Relaxed structures from a DFT study of the aqueous oxidation of the Ge-Si bond of GeH2(SiH3)-SiH3 (a cluster model of SiGe) by H2O2 with NH3; 3 further explicit waters, its parts already together, multistep oxidation

They can include metastable forms and fragments. Learned potentials proposed many of the starting structures.

The reactants' complex (1 Ge, 19 H, 1 N, 5 O and 2 Si atoms, singlet), relaxed in B3LYP-D4 in a continuum of water:
28
pbc="F F F"
Si -2.656 -0.349 -1.059
Ge -1.026 1.239 -1.791
Si 0.308 0.369 -3.576
O 0.565 -1.545 3.12
O -0.313 -1.47 1.977
N -1.311 0.967 2.251
O 1.123 -1.919 -0.297
O 2.533 0.184 2.479
O 2.569 0.375 -0.253
H -3.545 -0.709 -2.195
H -3.494 0.207 0.036
H -1.994 -1.585 -0.571
H -0.125 1.656 -0.609
H -1.747 2.515 -2.281
H 1.451 1.27 -3.878
H 0.841 -0.972 -3.221
H -0.523 0.233 -4.801
H 1.323 -0.946 2.867
H -0.736 -0.528 2.068
H -0.935 1.591 1.533
H -2.33 1.024 2.188
H -1.047 1.362 3.157
H 0.561 -1.772 0.505
H 0.498 -2.035 -1.028
H 3.411 -0.119 2.758
H 2.598 0.292 1.495
H 1.979 1.107 -0.491
H 2.021 -0.441 -0.381

The products' complex (1 Ge, 19 H, 1 N, 5 O and 2 Si atoms, singlet), relaxed in B3LYP-D4 in a continuum of water:
28
pbc="F F F"
Si -0.823 -2.998 -0.99
Ge 1.316 -2.345 -0.129
Si -1.773 -0.09 2.091
O -0.947 0.477 0.824
O 1.325 -0.523 0.02
N 0.367 2.791 0.665
O 2.957 1.555 0.54
O -1.932 0.898 -1.585
O 0.753 0.744 -2.428
H -1.886 -2.691 -0.001
H -0.828 -4.458 -1.268
H -1.101 -2.261 -2.248
H 1.616 -2.925 1.27
H 2.49 -2.637 -1.082
H -1.156 -1.326 2.663
H -1.848 0.902 3.21
H -3.183 -0.442 1.743
H 0.227 3.418 1.463
H -0.226 1.9 0.774
H 0.106 3.283 -0.195
H 0.445 -0.171 0.376
H 1.369 2.506 0.611
H 2.473 0.713 0.333
H 3.464 1.758 -0.261
H -1.627 0.694 -0.649
H -2.435 0.119 -1.864
H -0.212 0.827 -2.262
H 1.069 0.282 -1.62

An intermediate (1 Ge, 19 H, 1 N, 5 O and 2 Si atoms, singlet), relaxed in B3LYP-D4 in a continuum of water:
28
pbc="F F F"
Si -3.294 -0.952 -0.758
Ge -1.703 -1.141 1.021
Si -1.129 1.07 1.831
O 1.479 1.861 1.034
O 0.546 0.747 0.897
N 2.251 -1.358 1.079
O 2.124 -1.912 -1.705
O 1.197 2.991 -1.48
O 0.5 0.319 -1.771
H -3.914 -2.251 -1.141
H -2.63 -0.4 -1.973
H -4.395 -0.019 -0.391
H -0.579 -2.075 0.5
H -2.406 -1.929 2.159
H -2.526 1.177 2.506
H -1.315 2.28 0.972
H -0.353 1.271 3.094
H 1.363 2.348 0.179
H 3.167 -1.061 1.428
H 1.563 -0.549 1.11
H 1.907 -2.133 1.655
H 2.331 -1.666 0.084
H 2.92 -1.752 -2.235
H 1.551 -1.12 -1.854
H 0.432 3.58 -1.565
H 0.887 2.119 -1.815
H -0.401 0.134 -2.081
H 0.427 0.419 -0.782

An intermediate (1 Ge, 19 H, 1 N, 5 O and 2 Si atoms, singlet), relaxed in B3LYP-D4 in a continuum of water:
28
pbc="F F F"
Si -1.541 -2.176 1.917
Ge -0.112 -2.693 0.026
Si 2.244 0.28 2.303
O 1.918 -0.22 -0.183
O 1.321 0.536 0.904
N -1.277 1.388 0.035
O -1.596 -0.282 -2.261
O -0.202 3.358 -1.734
O 0.906 0.949 -2.515
H -0.749 -2.035 3.18
H -2.213 -0.849 1.746
H -2.653 -3.116 2.275
H 0.068 -4.242 0.33
H -1.299 -2.869 -1.03
H 3.625 0.76 2.076
H 2.243 -1.155 2.656
H 1.526 1.102 3.301
H 1.337 -1.077 -0.192
H -2.021 1.534 0.724
H -1.575 0.706 -0.695
H -0.423 1.027 0.498
H -1.03 2.276 -0.447
H -1.453 -1.199 -1.968
H -0.701 0.046 -2.505
H 0.302 2.59 -2.095
H 0.471 3.954 -1.373
H 1.354 0.565 -1.725
H 1.531 0.844 -3.248
